Relaxed structures from a DFT study of an O vacancy in a stack of amorphous SiO2 between W(110) electrodes with 1.8 more O per nm²

They can include metastable forms and reference structures, such as a clean host or a free molecule. Learned potentials proposed many of the starting structures, and made any amorphous part.

A periodic cell (O87Si42W80), relaxed in r2SCAN:
209
Lattice="10.3903 0 0 -0.9665 10.9352 0 -0.2517 0.1854 28.5245" pbc="T T T"
W 4.76 1.248 0.048
W 7.161 3.428 0.024
W 1.384 10.206 0.015
W 9.185 10.784 0.048
W 9.846 2.659 0.068
W 1.892 4.693 0.089
W 7.009 6.136 0.095
W 1.56 7.522 0.08
W 9.44 8.046 0.097
W 4.096 9.556 0.069
W 3.549 0.33 2.214
W 0.918 0.969 2.229
W 8.636 1.674 2.189
W 5.988 2.39 2.231
W 3.343 3.043 2.231
W 0.667 3.694 2.228
W 8.417 4.396 2.223
W 5.729 5.097 2.217
W 3.097 5.786 2.225
W 0.441 6.428 2.244
W 8.174 7.112 2.208
W 5.501 7.839 2.231
W 2.854 8.53 2.231
W 7.916 9.862 2.201
W 0.2 9.18 2.251
W 5.265 10.583 2.261
W 9.613 5.438 4.443
W 7.429 0.659 4.477
W 4.779 1.339 4.485
W 2.13 2.013 4.463
W 9.851 2.691 4.482
W 7.192 3.384 4.461
W 4.525 4.075 4.484
W 1.883 4.747 4.471
W 6.953 6.11 4.47
W 4.289 6.811 4.458
W 1.65 7.48 4.473
W 9.378 8.174 4.467
W 6.719 8.847 4.453
W 4.043 9.556 4.482
W 1.397 10.222 4.476
W 9.129 10.904 4.462
W 3.584 0.298 6.738
W 0.912 0.983 6.725
W 8.647 1.69 6.729
W 3.342 3.049 6.733
W 0.67 3.728 6.669
W 8.394 4.407 6.711
W 5.747 5.097 6.704
W 3.064 5.779 6.749
W 0.432 6.442 6.71
W 8.173 7.16 6.679
W 5.489 7.835 6.677
W 2.846 8.506 6.703
W 0.219 9.151 6.717
W 7.945 9.911 6.688
W 5.269 10.573 6.746
W 5.981 2.365 6.779
W 2.026 2.017 8.824
W 9.656 5.413 8.811
W 4.27 6.879 8.765
W 6.744 8.816 8.829
W 9.801 2.738 8.92
W 7.197 3.426 8.867
W 1.868 4.755 8.915
W 6.972 6.162 8.875
W 9.398 8.174 8.911
W 1.488 10.134 8.877
W 9.155 10.805 8.876
W 4.122 9.512 8.962
W 7.422 0.643 9.083
W 4.768 1.338 9.056
W 4.475 4.047 9.088
W 1.649 7.502 9.254
O 3.004 0.712 10.05
O 0.439 1.498 10.282
O 6.283 4.663 10.359
O 8.246 2.456 10.466
O 4.543 2.652 10.748
O 3.077 4.66 10.693
Si 6.069 9.918 10.949
Si 7.618 7.824 11.01
O 1.451 7.531 11.18
O 9.268 7.845 11.398
O 4.421 9.675 11.381
Si 7.03 5.553 11.592
Si 3.413 3.396 11.684
Si 0.753 1.703 11.897
Si 8.423 2.957 12.039
O 2.119 2.521 12.098
O 8.221 4.562 12.122
O 6.901 8.937 12.05
Si 0.278 7.855 12.268
O 0.775 0.24 12.538
O 9.915 2.559 12.503
O 5.898 5.763 12.721
O 2.243 10.305 12.797
Si 3.818 10.052 12.851
O 7.334 2.28 12.995
O 4.029 3.927 13.075
Si 0.707 9.994 13.205
O 5.495 0.488 13.286
O 0.285 6.723 13.478
Si 4.825 5.157 13.751
O 4.189 8.907 13.916
Si 6.681 1.244 14.042
O 3.834 6.325 14.218
O 7.804 0.199 14.572
O 0.514 10.17 14.814
Si 3.622 7.768 14.891
Si 0.699 6.967 15.04
O 2.025 7.901 15.041
O 5.563 4.648 15.068
O 6.03 2.036 15.291
O -0.438 7.869 15.747
Si 6.027 3.471 16.035
O 0.96 5.693 15.979
Si -0.213 9.442 16.067
Si 7.465 11.022 16.061
O 8.706 10.04 16.195
O 4.293 7.97 16.34
O 7.568 3.838 16.39
O 8.907 1.546 16.5
O -0.164 3.624 16.927
Si 8.759 3.008 17.107
O 6.346 10.465 17.055
O 5.01 3.392 17.291
Si 0.939 4.737 17.282
O 2.445 4.174 17.446
O 0.645 9.61 17.427
Si 4.163 7.855 17.946
O 5.061 0.315 18.068
Si 3.684 3.494 18.23
O 4.773 6.409 18.313
O 2.612 8.091 18.404
Si 5.477 10.461 18.38
O 8.291 2.923 18.638
O 3.194 2.029 18.697
O 0.46 5.391 18.697
O 5.103 8.925 18.717
Si 1.422 9.155 18.773
Si 4.014 0.754 19.231
O 6.701 4.955 19.546
O 2.042 10.463 19.501
O 7.178 0.239 19.642
O 4.135 4.296 19.573
Si 5.183 5.534 19.614
O 0.375 8.532 19.837
Si 7.761 3.771 19.899
Si 0.188 5.003 20.259
O 4.904 1.12 20.541
O 9.088 4.428 20.535
O 1.333 3.948 20.735
Si 6.501 1.148 20.82
O 7.039 2.678 20.845
O 4.975 6.467 20.902
O 0.297 6.305 21.183
Si 0.236 7.9 21.326
O 9.232 8.333 22.027
O 4.097 8.766 21.994
Si 5.092 7.482 22.148
Si 1.956 3.656 22.205
O 1.49 8.303 22.249
O 6.854 0.506 22.256
O 2.871 2.32 22.304
O 6.645 7.88 22.315
O 2.369 10.722 22.572
O 2.875 4.892 22.672
O 9.264 1.484 22.837
Si 2.73 9.173 22.787
Si 7.981 8.424 23.047
O 0.687 3.441 23.205
Si 8.068 0.484 23.313
Si 2.827 1.089 23.37
O 4.579 6.72 23.466
O 7.708 9.947 23.475
O 1.258 0.957 23.824
Si 0.073 2.064 23.784
Si 3.764 5.409 23.909
O 4.878 4.329 24.372
O 8.31 7.613 24.415
O 2.915 8.886 24.366
O 3.753 1.269 24.69
O 7.549 1.002 24.77
O 7.358 3.61 24.929
O 2.787 5.75 25.13
O 9.734 2.389 25.205
Si 6.084 4.47 25.431
Si 8.143 2.322 25.494
O 6.568 6.017 25.556
Si 7.928 6.876 25.793
Si 2.556 8.883 25.924
Si 3.388 1.047 26.297
O 1.573 7.625 26.327
O 1.818 10.313 26.299
O 1.943 1.878 26.437
O 9.126 5.952 26.367
Si 2.211 6.017 26.625
O 3.905 8.617 26.822
O 5.591 3.915 26.871
O 7.96 2.34 27.136
O 7.574 7.898 27.067
O 7.317 10.61 27.371
W 1.814 2.196 28.313
W 9.423 5.538 28.262
W 7.113 0.848 28.52
W 4.285 4.362 28.5
W 4.102 7.011 28.519
W 6.479 9.104 28.507

A periodic cell (O87Si42W80), relaxed in r2SCAN:
209
Lattice="10.3903 0 0 -0.9665 10.9352 0 -0.2517 0.1854 28.5245" pbc="T T T"
W 4.749 1.246 0.047
W 7.149 3.426 0.022
W 1.373 10.203 0.014
W 9.174 10.782 0.047
W 9.834 2.657 0.067
W 1.882 4.69 0.089
W 7 6.134 0.093
W 1.55 7.52 0.078
W 9.429 8.044 0.094
W 4.085 9.553 0.067
W 3.539 0.328 2.212
W 0.908 0.967 2.227
W 8.626 1.672 2.188
W 5.977 2.388 2.23
W 3.333 3.041 2.229
W 0.656 3.692 2.226
W 8.406 4.394 2.221
W 5.719 5.095 2.216
W 3.087 5.784 2.224
W 0.431 6.426 2.242
W 8.164 7.11 2.206
W 5.491 7.837 2.229
W 2.845 8.528 2.229
W 0.189 9.178 2.249
W 7.906 9.86 2.199
W 5.255 10.581 2.259
W 9.603 5.436 4.442
W 7.419 0.657 4.476
W 4.77 1.337 4.484
W 2.12 2.011 4.461
W 9.841 2.689 4.48
W 7.183 3.382 4.459
W 4.515 4.074 4.482
W 1.873 4.745 4.469
W 6.943 6.109 4.469
W 4.28 6.81 4.457
W 1.64 7.478 4.472
W 9.368 8.172 4.465
W 6.71 8.845 4.451
W 4.034 9.554 4.48
W 1.387 10.221 4.474
W 9.119 10.903 4.46
W 3.575 0.296 6.736
W 0.902 0.981 6.722
W 8.636 1.689 6.728
W 3.332 3.047 6.731
W 0.66 3.726 6.667
W 8.384 4.405 6.71
W 5.738 5.095 6.702
W 3.053 5.778 6.747
W 0.422 6.44 6.708
W 8.163 7.158 6.678
W 5.479 7.833 6.675
W 2.837 8.504 6.701
W 0.209 9.149 6.715
W 7.935 9.909 6.686
W 5.259 10.571 6.745
W 5.971 2.364 6.778
W 2.016 2.013 8.821
W 9.646 5.41 8.81
W 4.261 6.876 8.764
W 6.733 8.814 8.828
W 9.79 2.736 8.918
W 7.187 3.425 8.867
W 1.857 4.753 8.912
W 6.961 6.159 8.875
W 9.387 8.172 8.908
W 1.477 10.131 8.875
W 9.145 10.802 8.874
W 4.112 9.51 8.961
W 7.412 0.641 9.082
W 4.758 1.336 9.054
W 4.465 4.045 9.088
W 1.639 7.498 9.252
O 2.994 0.708 10.047
O 0.429 1.496 10.28
O 6.274 4.661 10.365
O 8.236 2.451 10.466
O 4.531 2.649 10.746
O 3.063 4.654 10.691
Si 6.057 9.914 10.949
Si 7.607 7.821 11.007
O 1.439 7.525 11.178
O 9.255 7.839 11.403
O 4.409 9.673 11.38
Si 7.031 5.547 11.594
Si 3.401 3.391 11.682
Si 0.743 1.697 11.895
Si 8.419 2.958 12.036
O 6.888 8.932 12.049
O 2.112 2.511 12.1
O 8.238 4.566 12.103
Si 0.267 7.849 12.268
O 0.759 0.232 12.533
O 9.907 2.551 12.504
O 5.924 5.733 12.749
Si 3.805 10.065 12.847
O 2.229 10.308 12.79
O 7.323 2.305 13.003
O 4.018 3.929 13.069
Si 0.695 9.991 13.203
O 5.48 0.508 13.263
O 0.275 6.716 13.48
Si 4.81 5.156 13.753
O 4.18 8.936 13.929
Si 6.661 1.257 14.034
O 3.826 6.348 14.173
O 7.776 0.204 14.563
O 0.505 10.171 14.812
Si 3.613 7.776 14.878
Si 0.691 6.969 15.04
O 2.016 7.906 15.031
O 5.493 4.651 15.101
O 6.002 2.041 15.284
O -0.448 7.871 15.743
Si 5.995 3.469 16.042
O 0.962 5.701 15.984
Si 7.448 11.029 16.049
Si -0.229 9.445 16.061
O 8.689 10.046 16.177
O 4.285 7.95 16.329
O 7.54 3.843 16.378
O 8.891 1.557 16.475
O -0.19 3.641 16.917
Si 8.736 3.016 17.092
O 6.335 10.475 17.051
O 4.999 3.372 17.313
Si 0.926 4.737 17.281
O 2.428 4.159 17.445
O 0.621 9.611 17.428
Si 4.148 7.847 17.935
O 5.045 0.316 18.067
Si 3.664 3.485 18.239
O 4.757 6.403 18.312
O 2.594 8.086 18.386
Si 5.461 10.46 18.373
O 8.266 2.921 18.622
O 3.172 2.022 18.712
O 0.454 5.387 18.699
O 5.085 8.923 18.701
Si 1.406 9.149 18.766
Si 3.999 0.747 19.234
O 6.682 4.949 19.544
O 2.031 10.452 19.499
O 7.163 0.23 19.639
O 4.112 4.297 19.578
Si 5.166 5.531 19.613
O 0.362 8.521 19.831
Si 7.743 3.764 19.89
Si 0.173 4.998 20.258
O 4.89 1.11 20.543
O 9.074 4.418 20.523
O 1.318 3.944 20.739
Si 6.487 1.141 20.818
O 7.026 2.67 20.837
O 4.965 6.47 20.898
O 0.276 6.298 21.184
Si 0.225 7.895 21.323
O 9.226 8.334 22.028
O 4.091 8.768 21.994
Si 5.085 7.482 22.145
Si 1.943 3.655 22.209
O 1.485 8.297 22.238
O 6.844 0.501 22.253
O 2.86 2.321 22.307
O 6.638 7.879 22.313
O 2.356 10.719 22.569
O 2.857 4.894 22.677
O 9.251 1.484 22.836
Si 2.72 9.171 22.782
Si 7.973 8.424 23.046
O 0.675 3.439 23.209
Si 8.057 0.482 23.312
Si 2.815 1.086 23.369
O 4.569 6.719 23.461
O 7.7 9.947 23.474
O 1.246 0.952 23.821
Si 0.061 2.06 23.784
Si 3.76 5.407 23.906
O 4.876 4.325 24.358
O 8.302 7.615 24.415
O 2.902 8.883 24.363
O 3.742 1.264 24.689
O 7.536 0.999 24.769
O 7.352 3.609 24.929
O 2.801 5.749 25.141
O 9.723 2.382 25.206
Si 6.075 4.468 25.425
Si 8.132 2.318 25.494
O 6.557 6.016 25.549
Si 7.917 6.874 25.791
Si 2.545 8.879 25.921
Si 3.377 1.043 26.295
O 1.563 7.62 26.324
O 1.806 10.308 26.297
O 1.93 1.873 26.436
O 9.115 5.949 26.365
Si 2.206 6.014 26.628
O 3.894 8.613 26.818
O 5.579 3.916 26.865
O 7.947 2.336 27.135
O 7.563 7.895 27.065
O 7.306 10.608 27.369
W 1.803 2.193 28.311
W 9.412 5.536 28.259
W 7.102 0.846 28.519
W 4.275 4.36 28.498
W 4.093 7.01 28.518
W 6.468 9.101 28.506

A periodic cell (O87Si42W80), relaxed in HSE06:
209
Lattice="10.3903 0 0 -0.9665 10.9352 0 -0.2517 0.1854 28.5245" pbc="T T T"
W 7.352 0.654 0.004
W 7.156 3.426 0.037
W 4.538 4.172 0.004
W 4.349 6.825 0.025
W 1.373 10.197 0.03
W 4.745 1.236 0.071
W 9.825 2.65 0.082
W 1.892 4.692 0.103
W 7.011 6.132 0.11
W 1.545 7.514 0.094
W 9.43 8.033 0.117
W 4.076 9.547 0.084
W 9.169 10.782 0.065
W 3.534 0.326 2.219
W 0.904 0.961 2.235
W 8.63 1.671 2.191
W 5.976 2.382 2.239
W 3.335 3.041 2.24
W 0.656 3.691 2.224
W 8.405 4.386 2.233
W 5.723 5.092 2.228
W 3.089 5.785 2.233
W 8.166 7.101 2.212
W 5.49 7.833 2.236
W 2.843 8.529 2.239
W 7.902 9.854 2.205
W 0.435 6.423 2.257
W 0.189 9.173 2.258
W 5.253 10.579 2.263
W 9.606 5.433 4.441
W 7.418 0.654 4.475
W 4.77 1.334 4.482
W 2.121 2.011 4.458
W 9.842 2.686 4.485
W 7.185 3.379 4.458
W 4.514 4.073 4.483
W 1.873 4.741 4.471
W 6.942 6.106 4.474
W 4.279 6.808 4.454
W 1.642 7.475 4.473
W 9.369 8.172 4.469
W 6.712 8.842 4.451
W 4.032 9.552 4.48
W 1.388 10.22 4.475
W 9.122 10.901 4.458
W 3.576 0.294 6.727
W 0.904 0.979 6.72
W 8.64 1.685 6.718
W 3.33 3.042 6.721
W 0.661 3.724 6.661
W 8.383 4.402 6.706
W 5.736 5.095 6.694
W 3.051 5.778 6.746
W 0.418 6.436 6.699
W 8.161 7.156 6.671
W 5.477 7.828 6.671
W 2.838 8.502 6.69
W 0.212 9.146 6.709
W 7.938 9.912 6.681
W 5.261 10.57 6.736
W 5.973 2.364 6.77
W 2.014 2.009 8.809
W 7.189 3.419 8.842
W 9.648 5.408 8.795
W 4.26 6.88 8.75
W 6.729 8.818 8.809
W 9.79 2.729 8.902
W 1.861 4.755 8.891
W 6.972 6.166 8.864
W 9.385 8.174 8.884
W 4.114 9.512 8.938
W 1.478 10.138 8.852
W 9.141 10.804 8.866
W 4.742 1.34 9.039
W 7.417 0.643 9.074
W 4.46 4.036 9.067
W 1.634 7.505 9.256
O 2.993 0.714 10.025
O 0.433 1.495 10.26
O 6.251 4.648 10.304
O 8.23 2.435 10.432
O 4.523 2.657 10.72
O 3.082 4.673 10.657
Si 6.05 9.914 10.927
Si 7.605 7.839 10.973
O 1.422 7.539 11.159
O 9.243 7.842 11.386
O 4.414 9.68 11.376
Si 7 5.535 11.536
Si 3.399 3.412 11.652
Si 0.747 1.716 11.874
Si 8.399 2.927 12.01
O 6.888 8.932 12.021
O 2.106 2.543 12.071
O 8.145 4.522 12.108
Si 0.25 7.865 12.251
O 0.781 0.266 12.54
O 9.904 2.572 12.463
O 5.848 5.8 12.632
Si 3.808 10.032 12.849
O 2.237 10.291 12.78
O 7.351 2.204 12.972
O 4.01 3.951 13.04
Si 0.701 10.004 13.191
O 5.487 0.454 13.316
O 0.257 6.731 13.458
Si 4.836 5.164 13.706
O 4.16 8.873 13.902
Si 6.686 1.209 14.047
O 3.87 6.303 14.274
O 7.789 0.162 14.602
O 0.532 10.157 14.803
Si 3.611 7.754 14.905
O 5.664 4.624 14.951
Si 0.667 6.953 15.022
O 2.012 7.851 15.035
O 6.056 2.03 15.283
O -0.452 7.873 15.728
Si 6.056 3.483 15.984
O 0.883 5.67 15.956
Si -0.203 9.439 16.054
Si 7.467 11.007 16.082
O 8.731 10.059 16.182
O 7.585 3.845 16.38
O 4.256 8.008 16.356
O 8.873 1.539 16.514
O -0.155 3.583 16.943
Si 8.754 3.004 17.114
O 6.395 10.418 17.104
O 5.003 3.459 17.207
Si 0.921 4.726 17.266
O 2.443 4.204 17.399
O 0.641 9.592 17.421
O 5.103 0.357 18.05
Si 4.144 7.884 17.962
Si 3.692 3.53 18.164
O 4.784 6.451 18.317
O 2.595 8.1 18.432
Si 5.489 10.473 18.4
O 3.221 2.059 18.625
O 8.274 2.947 18.64
O 0.46 5.37 18.688
O 5.064 8.957 18.745
Si 1.416 9.181 18.777
Si 4.03 0.792 19.188
O 2.052 10.508 19.447
O 4.138 4.316 19.514
O 6.695 4.981 19.553
Si 5.178 5.555 19.604
O 7.175 0.253 19.667
Si 7.752 3.795 19.901
O 0.374 8.6 19.869
Si 0.182 5.015 20.254
O 4.894 1.158 20.513
O 9.081 4.447 20.53
Si 6.484 1.178 20.823
O 7.03 2.702 20.844
O 1.315 3.963 20.762
O 4.947 6.461 20.906
O 0.287 6.336 21.145
Si 0.217 7.924 21.337
O 9.205 8.326 22.04
O 4.069 8.744 22.032
Si 1.924 3.642 22.23
Si 5.067 7.461 22.162
O 6.816 0.544 22.266
O 2.833 2.305 22.323
O 6.622 7.849 22.328
O 1.456 8.305 22.285
O 2.354 10.71 22.602
O 2.842 4.866 22.719
O 9.24 1.467 22.849
Si 2.705 9.16 22.825
Si 7.95 8.417 23.054
O 0.651 3.422 23.216
Si 8.031 0.484 23.318
Si 2.8 1.076 23.39
O 4.559 6.691 23.472
O 7.651 9.94 23.456
O 1.231 0.943 23.839
Si 0.044 2.044 23.795
Si 3.748 5.391 23.936
O 4.866 4.32 24.401
O 8.282 7.636 24.439
O 2.889 8.875 24.403
O 3.723 1.262 24.71
O 7.526 0.992 24.782
O 7.339 3.598 24.953
O 9.708 2.371 25.214
O 2.791 5.753 25.164
Si 8.12 2.309 25.51
Si 6.073 4.467 25.455
O 6.565 6.011 25.56
Si 7.91 6.88 25.808
Si 2.533 8.868 25.962
Si 3.384 1.034 26.318
O 1.806 10.304 26.327
O 9.122 5.963 26.369
O 1.543 7.612 26.35
O 1.93 1.862 26.458
Si 2.14 5.994 26.626
O 5.582 3.929 26.896
O 3.882 8.583 26.852
O 7.554 7.883 27.097
O 7.944 2.327 27.155
O 7.303 10.601 27.396
W 9.413 5.542 28.239
W 1.807 2.187 28.306
W 6.473 9.102 28.52

A periodic cell (O87Si42W80), relaxed in HSE06:
209
Lattice="10.3903 0 0 -0.9665 10.9352 0 -0.2517 0.1854 28.5245" pbc="T T T"
W 7.363 0.654 0.006
W 7.168 3.427 0.039
W 4.55 4.172 0.006
W 4.361 6.826 0.026
W 1.385 10.197 0.032
W 4.757 1.236 0.072
W 9.837 2.65 0.083
W 1.904 4.692 0.105
W 7.023 6.132 0.11
W 1.557 7.514 0.095
W 9.442 8.034 0.117
W 4.088 9.546 0.085
W 9.181 10.782 0.066
W 3.546 0.326 2.22
W 0.916 0.962 2.236
W 8.642 1.671 2.192
W 5.988 2.382 2.24
W 3.347 3.041 2.242
W 0.668 3.691 2.225
W 8.417 4.386 2.234
W 5.735 5.092 2.229
W 3.101 5.785 2.234
W 8.179 7.102 2.213
W 5.502 7.833 2.237
W 2.855 8.53 2.24
W 7.914 9.854 2.206
W 0.447 6.423 2.258
W 0.201 9.173 2.259
W 5.265 10.579 2.264
W 9.618 5.434 4.442
W 7.43 0.654 4.476
W 4.783 1.334 4.483
W 2.133 2.011 4.459
W 9.854 2.686 4.486
W 7.198 3.379 4.459
W 4.526 4.073 4.484
W 1.885 4.741 4.472
W 6.954 6.106 4.475
W 4.291 6.809 4.455
W 1.654 7.475 4.474
W 9.381 8.172 4.47
W 6.724 8.843 4.452
W 4.044 9.552 4.481
W 1.4 10.22 4.476
W 9.134 10.901 4.46
W 3.589 0.294 6.728
W 0.917 0.979 6.72
W 8.652 1.686 6.719
W 3.342 3.043 6.722
W 0.674 3.725 6.662
W 8.395 4.402 6.708
W 5.748 5.096 6.695
W 3.063 5.778 6.747
W 0.43 6.437 6.701
W 8.173 7.157 6.672
W 5.489 7.829 6.672
W 2.85 8.502 6.691
W 0.224 9.147 6.711
W 7.95 9.912 6.682
W 5.273 10.571 6.737
W 5.986 2.364 6.771
W 2.027 2.01 8.809
W 7.201 3.42 8.844
W 9.66 5.409 8.796
W 4.272 6.88 8.752
W 6.741 8.818 8.811
W 9.803 2.73 8.902
W 1.874 4.756 8.893
W 6.982 6.165 8.864
W 9.397 8.173 8.886
W 4.127 9.512 8.94
W 1.491 10.139 8.853
W 9.154 10.804 8.867
W 4.755 1.34 9.04
W 7.43 0.643 9.075
W 4.474 4.038 9.069
W 1.646 7.505 9.258
O 3.006 0.714 10.025
O 0.447 1.495 10.259
O 6.267 4.651 10.31
O 8.245 2.434 10.433
O 4.536 2.657 10.719
O 3.094 4.672 10.658
Si 6.062 9.915 10.929
Si 7.617 7.837 10.975
O 1.434 7.54 11.161
O 9.255 7.844 11.388
O 4.425 9.681 11.377
Si 7.023 5.535 11.54
Si 3.412 3.41 11.653
Si 0.761 1.714 11.874
Si 8.419 2.933 12.008
O 6.898 8.931 12.022
O 2.12 2.54 12.073
O 8.184 4.531 12.095
Si 0.262 7.865 12.253
O 0.791 0.262 12.536
O 9.919 2.568 12.465
O 5.888 5.78 12.657
Si 3.819 10.048 12.846
O 2.247 10.297 12.78
O 7.361 2.229 12.974
O 4.024 3.952 13.04
Si 0.713 10.005 13.193
O 5.494 0.478 13.294
O 0.27 6.733 13.462
Si 4.839 5.17 13.709
O 4.178 8.905 13.914
Si 6.688 1.228 14.039
O 3.867 6.329 14.223
O 7.786 0.175 14.594
O 0.54 10.166 14.804
Si 3.621 7.766 14.891
O 5.616 4.646 14.993
Si 0.683 6.964 15.024
O 2.024 7.87 15.027
O 6.048 2.046 15.272
O -0.441 7.881 15.728
Si 6.046 3.489 15.993
O 0.914 5.688 15.965
Si -0.199 9.448 16.053
Si 7.473 11.022 16.07
O 8.733 10.068 16.171
O 4.272 7.988 16.345
O 7.579 3.854 16.372
O 8.888 1.557 16.489
O -0.161 3.611 16.935
Si 8.754 3.017 17.101
O 6.402 10.444 17.099
O 5.011 3.439 17.232
Si 0.933 4.735 17.268
O 2.447 4.191 17.403
O 0.64 9.601 17.424
Si 4.154 7.879 17.951
O 5.104 0.355 18.056
Si 3.694 3.523 18.179
O 4.787 6.445 18.316
O 2.605 8.104 18.415
Si 5.496 10.475 18.395
O 3.22 2.055 18.646
O 8.272 2.943 18.626
O 0.479 5.377 18.694
O 5.08 8.954 18.725
Si 1.424 9.179 18.774
Si 4.035 0.786 19.199
O 4.137 4.318 19.524
O 2.059 10.5 19.455
O 6.699 4.974 19.551
Si 5.183 5.554 19.605
O 7.181 0.245 19.668
Si 7.758 3.789 19.893
O 0.385 8.587 19.864
Si 0.191 5.013 20.256
O 4.904 1.151 20.521
O 9.09 4.441 20.518
Si 6.495 1.171 20.824
O 7.042 2.696 20.839
O 1.324 3.964 20.768
O 4.959 6.466 20.904
O 0.286 6.332 21.154
Si 0.227 7.921 21.336
O 9.22 8.334 22.042
O 4.082 8.746 22.034
Si 1.936 3.644 22.235
Si 5.082 7.464 22.161
O 6.831 0.541 22.267
O 2.845 2.307 22.327
O 6.636 7.854 22.326
O 1.471 8.303 22.277
O 2.364 10.71 22.604
O 2.853 4.869 22.725
Si 2.716 9.16 22.824
O 9.253 1.467 22.853
Si 7.963 8.419 23.055
O 0.664 3.423 23.223
Si 8.044 0.484 23.321
Si 2.812 1.077 23.393
O 4.577 6.691 23.47
O 7.664 9.94 23.463
O 1.244 0.943 23.842
Si 0.056 2.044 23.8
Si 3.764 5.393 23.938
O 4.881 4.32 24.4
O 8.295 7.633 24.437
O 2.896 8.872 24.402
O 3.737 1.261 24.712
O 7.537 0.994 24.783
O 7.353 3.6 24.956
O 9.72 2.369 25.218
O 2.814 5.761 25.169
Si 8.132 2.309 25.513
Si 6.086 4.467 25.457
O 6.577 6.011 25.564
Si 7.922 6.881 25.809
Si 2.544 8.867 25.962
Si 3.397 1.033 26.32
O 1.818 10.304 26.328
O 9.134 5.964 26.37
O 1.553 7.613 26.352
O 1.943 1.862 26.46
Si 2.154 5.995 26.628
O 5.593 3.929 26.897
O 3.893 8.583 26.851
O 7.568 7.884 27.097
O 7.955 2.327 27.157
O 7.315 10.602 27.397
W 9.425 5.542 28.24
W 1.819 2.187 28.307
W 6.485 9.103 28.521
